Relaxed surfaces of Sr2MnAs2 (Cmc21)

Miller indices refer to the conventional cell with roughly a = 4.4 Å, b = 16.7 Å, c = 7.3 Å. A slab's termination, or an adsorbate's site, needn't be the most stable one. Unless it was free, the lattice is the bulk crystal's, which may come from another functional.

A (112) slab (16 As, 8 Mn and 16 Sr atoms), relaxed in r2SCAN+rVV10 with the first 17 atoms held:
40
Lattice="8.4981 0 0 2.2602 11.4099 0 0 0 27.428" pbc="T T F"
As 8.685 10.789 11.723
As 2.082 0.629 12.068
As 9.807 6.711 12.408
Sr 3.399 9.018 12.405
Sr 1.122 3.54 12.61
Sr 4.968 1.912 12.882
Mn 3.726 5.441 12.851
Mn 8.162 0.317 13.376
As 5.463 7.18 13.617
Sr 8.05 8.912 14.052
As 7.555 2.521 14.561
As 3.212 3.77 14.905
Sr 2.269 0.749 15.243
As 2.439 9.852 15.246
Sr 2.252 6.681 15.448
Sr 6.098 5.053 15.72
Mn 4.856 8.582 15.689
Mn 7.922 5.216 8.221
As 7.805 7.501 8.845
As 9.037 3.426 9.389
Sr 2.502 6.026 9.437
As 3.222 8.97 9.381
Sr 8.43 0.381 9.695
Sr 6.089 9.838 9.96
Mn 2.673 2.439 10.22
Mn 9.406 8.597 10.46
As 4.416 4.058 10.835
Sr 6.959 5.801 11.294
Mn 0.824 3.458 16.168
As 6.524 10.322 16.647
Sr 6.866 0.695 16.825
As 8.754 5.544 17.512
As 4.463 7.032 17.719
As 1.29 1.586 18.109
Sr 3.245 4.243 18.206
Sr 3.512 9.867 18.173
Mn 3.698 0.816 18.277
Sr 7.201 7.916 18.331
As 5.403 2.276 19.073
Sr 7.941 3.478 19.52
